Relaxed structures from a DFT study of these cases:
- an O vacancy with added F near the interface of amorphous Al2O3 on β-Ga2O3(-201)
- an O vacancy near the interface of amorphous Al2O3 on β-Ga2O3(-201)

They can include metastable forms and reference structures, such as a clean host or a free molecule. Learned potentials proposed many of the starting structures, and made any amorphous part.

A periodic cell (Al48FGa60O162, charge -1), relaxed in HSE06:
271
Lattice="10.5862 0 0 0.3246 10.5813 0 0 0 25.3893" pbc="T T T"
Al 0.438 9.952 0.029
Ga 5.926 8.707 0.092
Ga 3.636 6.684 0.193
Ga 9.849 2.269 0.35
Ga 7.82 0.152 0.445
Ga 1.651 4.263 0.423
O 3.339 4.877 0.824
O 5.413 6.961 0.763
O 7.562 9.088 1.029
O 0.958 2.696 1.087
O 0.353 5.534 1.075
O 4.726 9.957 1.123
O 9.571 0.484 1.196
O 3.847 1.916 1.247
O 6.177 4.025 1.177
O 8.35 6.141 1.177
O 6.625 1.436 1.283
O 2.584 7.697 1.302
O 10.46 8.502 1.33
O 1.819 10.438 1.328
O 8.788 3.389 1.428
Ga 6.419 5.907 1.999
Ga 4.309 3.778 2.076
Ga 2.049 1.617 2.23
Ga 1.01 7.195 2.248
Ga 8.658 8.038 2.177
Ga 3.19 9.285 2.163
Ga 5.043 0.798 2.411
Ga 7.243 2.91 2.492
Ga 9.355 4.953 2.476
Ga 10.822 10.117 2.633
O 4.912 5.327 3.114
O 7.088 7.373 3.144
O 2.741 3.224 3.163
O 3.294 0.398 3.306
O 5.482 2.531 3.342
O 9.87 6.721 3.267
O 7.652 4.639 3.374
O 2.048 6.04 3.438
O 4.263 8.196 3.428
O 1.462 8.841 3.419
O 9.226 9.461 3.448
O 0.602 1.09 3.486
O 6.43 10.265 3.518
O 8.302 1.775 3.613
O 10.501 3.939 3.577
Ga 3.762 6.504 3.952
Ga 5.964 8.544 4.011
Ga 9.987 2.274 4.15
Ga 1.639 4.365 4.069
Ga 7.77 0.11 4.158
Ga 9.757 6.879 5.137
Ga 3.196 0.52 5.16
Ga 5.379 2.645 5.199
Ga 7.564 4.764 5.217
Ga 1.383 8.953 5.257
O 4.895 0.958 5.723
O 9.267 5.206 5.734
O 0.852 7.277 5.743
O 7.074 3.08 5.758
O 3.069 9.431 5.752
O 1.499 4.484 5.937
O 3.67 6.601 5.864
O 5.867 8.705 5.898
O 7.689 0.255 6.001
O 2.07 1.71 5.979
O 9.876 2.388 6.001
O 4.232 3.837 5.956
O 6.418 5.957 5.96
O 8.617 8.051 5.96
O 10.8 10.163 5.996
Ga 4.858 5.382 6.948
Ga 4.105 8.351 6.942
Ga 0.509 1.135 6.992
Ga 8.112 2.027 7.02
Ga 2.686 3.252 6.98
Ga 10.296 4.142 6.993
Ga 1.906 6.231 6.958
Ga 7.059 7.489 6.962
Ga 9.237 9.588 6.992
Ga 6.261 10.483 6.979
O 2.53 7.783 7.946
O 9.323 0.78 8.01
O 6.549 1.448 8
O 0.926 2.903 8
O 8.735 3.575 8.007
O 3.113 5.027 7.99
O 0.353 5.663 7.997
O 5.284 7.127 7.976
O 7.466 9.231 7.993
O 4.719 9.894 7.971
O 1.554 0.061 8.217
O 3.735 2.188 8.209
O 5.905 4.318 8.211
O 8.096 6.42 8.213
O 10.282 8.52 8.22
Ga 3.249 0.506 8.764
Ga 5.414 2.647 8.793
Ga 7.586 4.761 8.806
Ga 9.787 6.848 8.793
Ga 1.392 8.96 8.775
Ga 5.198 7.249 9.847
Ga 9.223 0.904 9.872
Ga 0.818 3.035 9.865
Ga 3.008 5.148 9.865
Ga 7.373 9.36 9.861
O 0.339 1.345 10.398
O 2.523 3.462 10.394
O 4.703 5.579 10.42
O 6.893 7.676 10.406
O 9.068 9.799 10.406
O 3.151 0.631 10.62
O 8.07 2.106 10.639
O 10.249 4.228 10.638
O 4.035 8.435 10.615
O 1.283 9.081 10.63
O 6.22 10.572 10.611
O 5.327 2.77 10.652
O 7.506 4.88 10.668
O 1.855 6.333 10.666
O 9.694 6.98 10.655
Ga 1.382 0.276 11.635
Ga 4.671 9.984 11.624
Ga 6.515 1.525 11.657
Ga 3.563 2.412 11.666
Ga 8.7 3.648 11.669
Ga 5.731 4.521 11.708
Ga 0.289 5.758 11.692
Ga 7.924 6.625 11.705
Ga 2.483 7.87 11.663
Ga 10.111 8.731 11.666
O 2.01 1.813 12.619
O 4.151 3.967 12.646
O 8.548 8.177 12.648
O 10.73 10.285 12.616
O 4.768 1.183 12.701
O 6.962 3.291 12.739
O 6.353 6.065 12.671
O 2.906 9.607 12.657
O 7.563 0.442 12.839
O 9.755 2.564 12.83
O 9.152 5.41 12.764
O 0.7 7.529 12.776
O 5.726 8.905 12.802
O 1.334 4.67 12.855
O 3.498 6.837 12.93
Ga 9.257 0.893 13.376
Ga 0.856 2.994 13.406
Ga 5.197 7.269 13.436
Ga 7.396 9.353 13.421
Ga 2.998 5.15 13.467
Al 2.844 9.73 14.437
Al 4.7 1.219 14.515
Al 6.933 3.367 14.55
Al 9.181 5.481 14.594
Al 0.576 7.642 14.597
O 4.509 10.156 14.883
O 6.333 1.743 14.994
O 8.597 3.861 15.049
O 1.355 0.243 15.139
O 0.227 5.967 15.104
O 2.186 8.222 15.108
O 9.148 0.97 15.207
O 0.777 2.901 15.227
O 5.713 4.523 15.198
O 3.562 2.327 15.326
O 2.921 5.053 15.271
O 8.068 6.673 15.294
O 5.41 7.364 15.257
O 7.309 9.491 15.255
O 10.023 8.763 15.413
Al 6.488 6.076 15.9
Al 1.901 1.705 16.031
Al 7.334 0.669 16.136
Al 4.098 3.894 16.107
Al 5.607 9.043 16.137
Al 9.691 2.702 16.221
Al 10.565 10.352 16.216
Al 8.499 8.294 16.442
Al 1.393 5.142 16.453
Al 2.396 8.268 16.904
O 7.996 2.278 17.014
O 5.669 0.085 17.087
O 0.204 1.335 17.15
O 4.031 8.947 17.094
O 10.507 4.158 17.184
O 1.544 6.765 17.336
O 6.787 8.037 17.316
O 8.737 10.208 17.261
O 2.668 4.148 17.421
O 6.982 5.244 17.358
O 1.116 9.42 17.437
O 2.707 1.053 17.515
O 5.114 3.551 17.662
O 9.347 7.187 17.697
Al 4.105 0.036 17.999
Al 7.006 3.416 18.054
Al 1.256 0.341 18.319
Al 8.245 5.94 18.349
Al 3.808 4.074 18.736
Al 0.36 7.405 18.718
Al 7.715 0.493 18.843
Al 10.205 4.099 18.91
O 8.465 4.247 18.959
O 6.675 1.974 19.145
Al 6.606 8.205 19.096
F 3.151 9.812 19.127
O 10.643 5.735 19.557
O 4.636 0.49 19.71
O 4.144 5.522 19.684
O 7.48 6.758 19.705
O 1.979 7.732 19.727
O 4.928 8.242 19.721
O 7.506 9.568 19.7
O 0.393 2.9 19.908
O 10.258 8.59 19.913
O 0.919 0.243 19.976
O 8.964 0.686 20.007
O 3.457 2.916 20.019
Al 3.555 7.129 20.129
Al 5.299 2.071 20.305
Al 4.293 9.723 20.654
Al 1.899 3.051 20.825
Al 10.392 1.304 20.904
Al 1.15 9.126 20.858
Al 9.001 9.578 20.866
O 5.807 3.732 21.006
Al 0.288 5.814 21.302
Al 4.989 5.289 21.351
Al 7.947 6.467 21.387
O 1.633 4.658 21.666
O 2.82 9.434 21.735
O 9.196 5.216 21.849
O 4.019 6.833 21.822
O 8.611 7.996 21.9
O 5.454 1.514 22.023
O 1.508 1.832 21.973
O 0.815 7.302 22.044
O 10.515 10.221 21.963
O 6.355 6.263 22.059
O 5.38 9.349 22.059
O 9.406 2.197 22.277
O 8.072 10.425 22.415
Al 6.068 0.032 22.743
Al 5.582 3.15 22.796
O 4.254 4.408 22.787
Al 5.41 7.669 22.782
Al 8.842 3.742 22.924
Al 9.202 0.623 23.23
Al 2.609 4.777 23.158
O 7.155 3.722 23.541
Al 3.06 9.418 23.51
Al 8.562 8.363 23.621
Al 1.686 1.732 23.68
Al 0.911 7.38 23.756
O 6.853 8.015 23.948
O 2.998 0.538 24.099
O 2.017 3.423 24.149
O 2.134 6.131 24.234
O 4.205 8.156 24.181
O 9.79 7.078 24.259
O 1.493 8.957 24.271
O 0.195 1.042 24.381
O 5.225 2.438 24.444
O 9.711 4.161 24.43
O 9.386 9.736 24.448
O 6.103 10.499 24.503
O 8.215 1.671 24.706
Al 4.429 0.985 25.137
Al 6.781 2.871 25.168
Al 9.535 5.684 25.296

A periodic cell (Al48FGa60O162, charge +1), relaxed in HSE06:
271
Lattice="10.5862 0 0 0.3246 10.5813 0 0 0 25.3893" pbc="T T T"
Al 0.455 9.929 0.036
Ga 5.954 8.669 0.127
Ga 3.679 6.635 0.261
Ga 7.814 0.141 0.448
Ga 9.86 2.247 0.358
Ga 1.684 4.208 0.457
O 3.374 4.826 0.811
O 5.447 6.929 0.788
O 7.621 9.049 0.996
O 0.978 2.639 1.061
O 0.41 5.495 1.089
O 4.755 9.943 1.102
O 9.588 0.454 1.159
O 6.189 4.007 1.191
O 8.389 6.118 1.19
O 6.645 1.43 1.27
O 3.874 1.89 1.251
O 2.602 7.684 1.294
O 10.484 8.481 1.316
O 1.839 10.415 1.315
O 8.788 3.377 1.407
Ga 6.442 5.877 2.042
Ga 4.332 3.749 2.102
Ga 2.066 1.587 2.237
Ga 8.685 8.015 2.199
Ga 3.205 9.265 2.179
Ga 1.035 7.18 2.269
Ga 5.05 0.786 2.437
Ga 7.258 2.893 2.509
Ga 9.363 4.938 2.513
Ga 10.838 10.097 2.631
O 2.742 3.207 3.144
O 4.92 5.307 3.125
O 7.108 7.361 3.146
O 3.305 0.371 3.305
O 5.494 2.511 3.348
O 9.891 6.708 3.273
O 7.657 4.627 3.379
O 2.073 6.018 3.433
O 4.285 8.174 3.416
O 1.48 8.824 3.415
O 9.243 9.45 3.436
O 0.611 1.069 3.472
O 6.455 10.24 3.495
O 8.324 1.751 3.598
O 10.519 3.908 3.564
Ga 3.777 6.489 3.974
Ga 5.979 8.528 4.023
Ga 1.651 4.349 4.076
Ga 7.784 0.093 4.165
Ga 10.004 2.25 4.161
Ga 3.198 0.505 5.169
Ga 5.381 2.633 5.213
Ga 7.565 4.754 5.234
Ga 9.762 6.869 5.151
Ga 1.386 8.942 5.261
O 4.903 0.939 5.71
O 7.082 3.063 5.749
O 9.275 5.189 5.723
O 0.861 7.264 5.738
O 3.075 9.414 5.745
O 4.231 3.829 5.95
O 1.501 4.474 5.935
O 3.675 6.593 5.871
O 5.87 8.695 5.899
O 7.691 0.244 5.999
O 2.068 1.702 5.968
O 9.877 2.377 6.002
O 6.416 5.95 5.958
O 8.616 8.044 5.955
O 10.799 10.155 5.985
Ga 4.105 8.341 6.949
Ga 0.509 1.124 6.989
Ga 8.111 2.017 7.022
Ga 2.684 3.243 6.977
Ga 10.296 4.132 6.995
Ga 4.857 5.373 6.951
Ga 1.906 6.222 6.964
Ga 7.058 7.481 6.964
Ga 9.238 9.578 6.991
Ga 6.261 10.472 6.981
O 2.529 7.775 7.948
O 9.32 0.769 8.004
O 6.546 1.44 7.997
O 0.924 2.894 7.994
O 8.73 3.569 8.006
O 3.112 5.017 7.988
O 0.35 5.655 7.995
O 5.284 7.118 7.979
O 7.464 9.221 7.992
O 4.716 9.887 7.969
O 1.55 0.053 8.213
O 3.731 2.18 8.203
O 5.901 4.31 8.211
O 8.093 6.414 8.215
O 10.28 8.513 8.218
Ga 3.244 0.499 8.757
Ga 5.408 2.639 8.788
Ga 7.581 4.756 8.805
Ga 9.784 6.841 8.792
Ga 1.389 8.952 8.771
Ga 5.192 7.239 9.846
Ga 9.213 0.898 9.859
Ga 0.806 3.034 9.854
Ga 3 5.141 9.858
Ga 7.366 9.349 9.855
O 0.322 1.348 10.4
O 2.507 3.459 10.397
O 4.691 5.574 10.431
O 6.879 7.673 10.423
O 9.055 9.797 10.41
O 3.138 0.625 10.614
O 8.058 2.098 10.633
O 5.31 2.76 10.65
O 10.234 4.23 10.628
O 4.028 8.424 10.615
O 1.277 9.078 10.628
O 6.205 10.556 10.609
O 7.487 4.885 10.671
O 1.85 6.329 10.659
O 9.685 6.979 10.656
Ga 1.373 0.27 11.616
Ga 6.493 1.518 11.63
Ga 8.682 3.651 11.644
Ga 4.657 9.973 11.609
Ga 3.547 2.403 11.653
Ga 5.714 4.524 11.71
Ga 0.277 5.758 11.672
Ga 7.906 6.623 11.713
Ga 2.478 7.861 11.651
Ga 10.103 8.725 11.656
O 1.997 1.805 12.619
O 10.721 10.281 12.608
O 4.74 1.164 12.703
O 6.946 3.292 12.727
O 4.141 3.95 12.657
O 6.338 6.064 12.708
O 8.54 8.172 12.655
O 2.902 9.603 12.654
O 7.526 0.444 12.828
O 9.727 2.586 12.825
O 1.316 4.682 12.842
O 9.134 5.412 12.771
O 0.702 7.528 12.771
O 5.689 8.911 12.837
O 3.482 6.841 12.951
Ga 9.23 0.902 13.301
Ga 0.84 3.003 13.367
Ga 2.983 5.145 13.446
Ga 7.376 9.348 13.396
Ga 5.176 7.271 13.465
Al 2.833 9.722 14.417
Al 4.674 1.211 14.499
Al 6.905 3.368 14.518
Al 9.162 5.486 14.589
Al 0.584 7.629 14.576
O 6.303 1.748 14.98
O 4.48 10.155 14.959
O 1.329 0.229 15.112
O 9.095 0.972 15.141
O 8.558 3.869 15.082
O 0.209 5.968 15.115
O 2.189 8.227 15.13
O 0.765 2.936 15.193
O 5.688 4.514 15.197
O 7.282 9.497 15.243
O 2.9 5.037 15.257
O 8.042 6.669 15.323
O 5.374 7.377 15.318
O 3.537 2.297 15.357
O 10.01 8.748 15.37
Al 6.453 6.05 15.884
Al 7.359 0.662 16.024
Al 1.854 1.706 15.996
Al 4.075 3.886 16.087
Al 10.551 10.351 16.1
Al 9.677 2.727 16.187
Al 5.597 9.056 16.18
Al 1.387 5.143 16.433
Al 8.493 8.301 16.41
Al 2.359 8.307 16.918
O 0.166 1.37 17.012
O 7.959 2.228 17.046
O 5.694 0.115 17.127
O 10.509 4.153 17.195
O 8.758 10.21 17.194
O 1.529 6.783 17.334
O 3.963 9.046 17.259
O 2.685 4.19 17.434
O 6.906 5.28 17.393
O 6.806 8.122 17.362
O 1.05 9.432 17.422
O 2.603 1.041 17.561
O 5.115 3.5 17.641
O 9.331 7.206 17.707
Al 4.096 0.14 17.929
Al 6.977 3.422 18.053
Al 1.06 0.399 18.257
Al 8.184 5.99 18.348
Al 7.717 0.594 18.641
Al 3.853 4.101 18.711
Al 0.35 7.385 18.67
Al 10.193 4.132 18.917
O 8.444 4.299 18.957
Al 6.7 8.351 19.122
O 6.627 1.951 19.173
O 10.359 0.618 19.481
O 9.128 1.359 19.514
O 10.672 5.765 19.573
O 4.421 0.446 19.687
O 4.28 5.52 19.663
O 7.527 6.872 19.741
O 2.123 7.699 19.708
O 4.97 8.36 19.705
O 7.734 9.7 19.696
F 2.146 10.262 19.706
O 3.513 2.948 20.017
O 0.475 3.04 19.985
O 10.37 8.561 19.966
Al 3.709 7.124 20.089
Al 5.246 2.061 20.312
Al 4.383 9.708 20.793
Al 1.992 3.145 20.854
Al 1.311 8.84 20.922
Al 10.46 1.536 21.048
O 5.849 3.689 21.034
Al 9.08 9.446 20.981
Al 0.341 5.808 21.312
Al 5.065 5.265 21.367
Al 7.998 6.466 21.4
O 1.709 4.705 21.714
O 4.13 6.842 21.791
O 2.898 9.377 21.816
O 10.542 10.365 21.798
O 1.546 1.813 21.907
O 9.252 5.233 21.865
O 5.402 1.462 22.008
O 8.67 7.982 21.99
O 6.433 6.221 22.088
O 0.881 7.327 22.059
O 5.535 9.306 22.072
O 9.407 2.258 22.294
O 8.136 10.528 22.294
Al 6.15 0.045 22.757
Al 5.61 3.115 22.809
O 4.3 4.396 22.791
Al 5.485 7.631 22.826
Al 8.845 3.789 22.965
Al 9.214 0.639 23.246
Al 2.675 4.764 23.218
O 7.171 3.717 23.566
Al 3.109 9.387 23.601
Al 1.73 1.7 23.67
Al 0.973 7.349 23.804
Al 8.617 8.239 23.755
O 6.903 7.947 23.994
O 3.047 0.523 24.095
O 2.048 3.388 24.136
O 2.204 6.131 24.243
O 4.274 8.142 24.194
O 0.222 1.015 24.325
O 9.863 7.003 24.285
O 1.518 8.943 24.274
O 5.266 2.396 24.439
O 9.753 4.135 24.442
O 9.43 9.699 24.374
O 6.187 10.476 24.505
O 8.243 1.636 24.678
Al 4.484 0.948 25.165
Al 6.802 2.862 25.201
Al 9.586 5.626 25.351

A periodic cell (Al48FGa60O162, net moment 1 μB), relaxed in HSE06:
271
Lattice="10.5862 0 0 0.3246 10.5813 0 0 0 25.3893" pbc="T T T"
Al 0.425 9.954 0.032
Ga 5.914 8.708 0.105
Ga 3.637 6.677 0.216
Ga 7.797 0.154 0.443
Ga 9.84 2.264 0.352
Ga 1.653 4.245 0.441
O 3.341 4.866 0.812
O 5.409 6.96 0.764
O 7.566 9.077 1.014
O 0.955 2.675 1.073
O 0.362 5.521 1.079
O 4.723 9.962 1.109
O 9.56 0.478 1.178
O 3.845 1.915 1.247
O 6.171 4.029 1.182
O 8.35 6.136 1.181
O 6.62 1.444 1.273
O 2.574 7.701 1.295
O 10.455 8.501 1.319
O 1.811 10.437 1.322
O 8.775 3.395 1.411
Ga 6.414 5.905 2.009
Ga 4.307 3.775 2.083
Ga 2.045 1.611 2.234
Ga 8.654 8.037 2.185
Ga 3.182 9.285 2.166
Ga 1.007 7.198 2.258
Ga 5.034 0.802 2.418
Ga 7.238 2.912 2.498
Ga 9.346 4.954 2.495
Ga 10.816 10.116 2.632
O 2.73 3.226 3.15
O 4.904 5.327 3.112
O 7.083 7.374 3.139
O 3.288 0.393 3.303
O 5.477 2.53 3.343
O 9.868 6.722 3.268
O 7.646 4.637 3.378
O 2.048 6.038 3.433
O 4.261 8.194 3.418
O 1.457 8.84 3.415
O 9.22 9.463 3.439
O 0.594 1.088 3.479
O 6.43 10.262 3.505
O 8.302 1.771 3.602
O 10.499 3.931 3.569
Ga 3.758 6.505 3.959
Ga 5.959 8.544 4.013
Ga 1.634 4.365 4.071
Ga 7.764 0.111 4.159
Ga 9.984 2.271 4.155
Ga 9.757 6.875 5.143
Ga 3.194 0.515 5.163
Ga 5.378 2.641 5.204
Ga 7.562 4.76 5.226
Ga 1.381 8.95 5.258
O 4.896 0.951 5.715
O 9.269 5.199 5.729
O 0.854 7.272 5.739
O 3.069 9.424 5.746
O 7.075 3.072 5.755
O 1.497 4.481 5.935
O 3.67 6.599 5.864
O 5.865 8.702 5.896
O 7.688 0.252 5.999
O 2.067 1.708 5.973
O 9.873 2.385 6.002
O 4.23 3.835 5.952
O 6.416 5.955 5.958
O 8.615 8.049 5.957
O 10.797 10.16 5.991
Ga 4.857 5.379 6.947
Ga 4.104 8.347 6.943
Ga 0.508 1.131 6.989
Ga 8.11 2.023 7.022
Ga 2.684 3.248 6.977
Ga 10.295 4.138 6.995
Ga 1.905 6.228 6.96
Ga 7.057 7.486 6.96
Ga 9.237 9.584 6.99
Ga 6.26 10.479 6.979
O 2.529 7.78 7.945
O 9.322 0.775 8.008
O 6.548 1.444 7.999
O 0.926 2.899 7.997
O 8.733 3.572 8.007
O 3.113 5.023 7.988
O 0.352 5.66 7.996
O 5.285 7.124 7.975
O 7.466 9.226 7.991
O 4.717 9.891 7.968
O 1.552 0.058 8.215
O 3.734 2.186 8.206
O 5.904 4.316 8.21
O 8.095 6.418 8.213
O 10.281 8.517 8.219
Ga 3.248 0.503 8.759
Ga 5.412 2.644 8.789
Ga 7.585 4.759 8.805
Ga 9.786 6.845 8.792
Ga 1.391 8.957 8.771
Ga 5.204 7.24 9.844
Ga 9.227 0.897 9.867
Ga 0.821 3.03 9.86
Ga 3.013 5.14 9.861
Ga 7.379 9.349 9.857
O 0.34 1.342 10.401
O 2.524 3.456 10.396
O 4.707 5.573 10.423
O 6.896 7.669 10.414
O 9.07 9.793 10.409
O 3.155 0.625 10.618
O 8.075 2.097 10.639
O 5.33 2.762 10.65
O 10.252 4.222 10.639
O 4.041 8.426 10.613
O 1.288 9.075 10.629
O 6.225 10.56 10.611
O 7.507 4.877 10.67
O 1.861 6.325 10.663
O 9.697 6.973 10.656
Ga 1.388 0.268 11.627
Ga 6.516 1.517 11.644
Ga 4.676 9.973 11.614
Ga 3.567 2.404 11.661
Ga 8.701 3.643 11.66
Ga 5.734 4.517 11.706
Ga 0.293 5.751 11.684
Ga 7.927 6.617 11.71
Ga 2.491 7.86 11.654
Ga 10.117 8.723 11.662
O 2.016 1.803 12.621
O 4.158 3.955 12.649
O 10.737 10.277 12.616
O 4.774 1.172 12.7
O 6.966 3.287 12.738
O 6.358 6.056 12.687
O 8.555 8.168 12.652
O 2.916 9.6 12.654
O 7.559 0.44 12.84
O 9.75 2.567 12.834
O 9.155 5.401 12.773
O 0.71 7.521 12.771
O 5.722 8.902 12.814
O 1.336 4.669 12.854
O 3.502 6.832 12.935
Ga 9.258 0.889 13.352
Ga 0.858 2.991 13.387
Ga 5.2 7.262 13.444
Ga 7.398 9.345 13.408
Ga 3.004 5.141 13.459
Al 2.859 9.718 14.425
Al 4.714 1.213 14.504
Al 6.937 3.364 14.538
Al 9.19 5.468 14.6
Al 0.593 7.626 14.583
O 4.517 10.154 14.908
O 6.345 1.741 15
O 1.364 0.224 15.134
O 8.595 3.85 15.081
O 0.237 5.959 15.114
O 2.205 8.211 15.107
O 9.146 0.96 15.191
O 0.784 2.891 15.213
O 5.717 4.51 15.211
O 7.316 9.486 15.25
O 3.577 2.321 15.317
O 2.93 5.04 15.266
O 8.073 6.66 15.309
O 5.411 7.362 15.276
O 10.036 8.745 15.396
Al 6.488 6.061 15.9
Al 1.918 1.703 15.993
Al 7.363 0.649 16.092
Al 4.112 3.883 16.106
Al 9.712 2.689 16.22
Al 5.616 9.043 16.15
Al 10.58 10.337 16.176
Al 1.417 5.138 16.448
Al 8.512 8.278 16.424
Al 2.409 8.26 16.893
O 5.704 0.087 17.11
O 0.21 1.319 17.124
O 8.024 2.224 17.066
O 4.029 8.975 17.143
O 10.541 4.141 17.19
O 8.772 10.185 17.235
O 1.567 6.759 17.348
O 6.805 8.057 17.33
O 2.711 4.159 17.422
O 6.964 5.249 17.377
O 1.116 9.397 17.43
O 2.715 1.069 17.493
O 5.146 3.5 17.69
O 9.357 7.185 17.699
Al 4.12 0.065 17.992
Al 7.03 3.409 18.073
Al 1.267 0.33 18.256
Al 8.225 5.966 18.354
Al 7.76 0.507 18.742
Al 3.843 4.08 18.739
Al 0.365 7.407 18.704
Al 10.221 4.122 18.911
O 8.479 4.273 18.96
Al 6.623 8.266 19.1
O 6.759 1.962 19.213
F 3.046 9.941 19.19
O 10.669 5.748 19.566
O 4.639 0.509 19.701
O 4.174 5.543 19.67
O 7.486 6.81 19.717
O 1.985 7.743 19.745
O 4.919 8.31 19.698
O 7.572 9.623 19.691
O 0.705 0.249 19.89
O 9.124 0.727 19.909
O 0.409 2.942 19.941
O 10.24 8.556 19.947
O 3.464 2.939 20.031
Al 3.581 7.15 20.104
Al 5.329 2.079 20.313
Al 4.279 9.758 20.667
Al 1.922 3.112 20.839
Al 8.999 9.55 20.916
Al 10.45 1.397 21.006
O 5.818 3.745 21.005
Al 1.113 8.985 20.954
Al 4.997 5.306 21.348
Al 0.289 5.834 21.309
Al 7.943 6.491 21.396
O 1.637 4.693 21.694
O 2.785 9.473 21.736
O 4.028 6.863 21.8
O 1.508 1.832 21.947
O 9.199 5.245 21.856
O 5.421 1.531 22.028
O 8.597 8.018 21.953
O 10.508 10.242 21.957
O 6.355 6.278 22.063
O 0.808 7.344 22.061
O 5.375 9.369 22.057
O 9.397 2.222 22.274
O 8.067 10.526 22.318
Al 6.071 0.056 22.735
Al 5.577 3.165 22.804
O 4.256 4.428 22.78
Al 5.403 7.685 22.788
Al 8.832 3.768 22.932
Al 9.172 0.632 23.243
Al 2.619 4.785 23.186
O 7.152 3.736 23.547
Al 3.055 9.429 23.521
Al 1.685 1.731 23.682
Al 8.561 8.296 23.697
Al 0.917 7.38 23.792
O 6.839 8.012 23.959
O 3.002 0.549 24.091
O 2.017 3.419 24.142
O 2.142 6.144 24.234
O 4.198 8.169 24.174
O 9.8 7.048 24.278
O 1.483 8.969 24.268
O 0.184 1.04 24.359
O 5.223 2.448 24.446
O 9.719 4.153 24.425
O 9.359 9.729 24.419
O 6.123 10.51 24.495
O 8.211 1.666 24.688
Al 4.438 0.988 25.142
Al 6.778 2.879 25.18
Al 9.54 5.654 25.323
